Relaxed surfaces of La3Ru2Sn3 (Cmcm)

Miller indices refer to the conventional cell with roughly a = 4.6 Å, b = 11.9 Å, c = 15.1 Å. A slab's termination, or an adsorbate's site, needn't be the most stable one. Unless it was free, the lattice is the bulk crystal's, which may come from another functional.

A (010) slab (12 La, 8 Ru and 12 Sn atoms), relaxed in r2SCAN:
32
Lattice="4.6132 0 0 0 15.4727 0 0 0 25.3004" pbc="T T F"
La 0 1.593 7.997
La 0 6.144 7.997
Sn 2.307 8.467 8.142
Sn 2.307 14.742 8.142
La 2.307 11.605 8.225
Sn 2.307 3.868 8.892
Ru 0 8.927 9.419
Ru 0 14.282 9.419
Ru 2.307 1.26 9.97
Ru 2.307 6.477 9.97
Sn 0 11.605 10.443
La 0 3.868 11.152
Sn 0 0.714 11.255
Sn 0 7.022 11.255
La 2.307 9.423 11.496
La 2.307 13.787 11.496
La 2.307 1.686 13.805
La 2.307 6.05 13.805
Sn 0 8.45 14.046
Sn 0 14.759 14.046
La 0 11.605 14.148
Sn 0 3.868 14.857
Ru 2.307 8.996 15.33
Ru 2.307 14.213 15.33
Ru 0 1.191 15.881
Ru 0 6.546 15.881
Sn 2.307 11.605 16.408
La 2.307 3.868 17.075
Sn 2.307 0.731 17.158
Sn 2.307 7.006 17.158
La 0 9.329 17.304
La 0 13.88 17.304

A (041) slab (24 La, 16 Ru and 24 Sn atoms), relaxed in r2SCAN with the first 31 atoms held:
64
Lattice="4.6132 0 0 2.3066 31.5041 0 0 0 29.548" pbc="T T F"
Sn 2.307 5.294 12.169
Sn 4.613 17.793 12.21
Sn 2.307 0.728 12.421
Sn 4.613 13.226 12.462
Ru 2.307 8.068 12.892
La 2.307 15.554 13.025
La 4.613 29.11 13.15
Sn 4.613 25.938 13.622
Ru 4.613 0.34 13.67
La 2.307 23.557 13.689
La 2.307 11.27 13.843
Ru 2.307 2.982 13.862
Sn 4.613 8.888 13.91
La 4.613 5.717 14.382
La 2.307 19.273 14.507
Ru 2.307 26.759 14.64
Sn 4.613 2.594 15.111
Sn 4.613 21.6 15.07
Sn 4.613 17.034 15.322
Sn 2.307 29.532 15.363
Ru 4.613 24.373 15.793
La 2.307 0.355 15.926
La 4.613 13.911 16.051
Sn 4.613 10.74 16.523
La 2.307 8.358 16.59
Ru 2.307 16.646 16.571
La 4.613 27.576 16.744
Ru 4.613 19.288 16.763
Sn 2.307 25.194 16.811
La 2.307 22.023 17.283
La 2.307 4.075 17.408
Sn 2.307 24.961 7.538
La 4.613 22.649 7.97
La 4.613 18.082 8.868
Ru 4.613 25.053 8.895
Sn 2.307 20.498 9.372
Sn 2.307 15.816 9.493
Ru 2.307 23.274 10.025
La 2.307 12.771 10.251
La 2.307 26.181 10.475
Sn 2.307 9.662 10.698
Ru 4.613 15.565 10.83
La 4.613 7.367 10.92
Ru 2.307 18.129 10.861
Sn 4.613 23.927 11.234
La 4.613 20.845 11.573
La 4.613 2.917 11.763
Ru 4.613 10.444 11.805
Ru 2.307 11.599 17.617
Sn 2.307 18.95 18.044
Sn 4.613 1.66 18.103
Sn 4.613 6.427 18.052
Sn 2.307 14.355 18.247
Ru 4.613 9.208 18.651
La 4.613 16.739 18.666
La 2.307 29.957 18.841
Ru 2.307 1.619 19.435
Ru 4.613 3.946 19.515
La 4.613 12.29 19.524
Sn 2.307 9.992 19.769
La 2.307 6.92 20.225
Sn 4.613 30.772 20.73
Sn 2.307 3.884 20.873
La 4.613 1.655 21.42
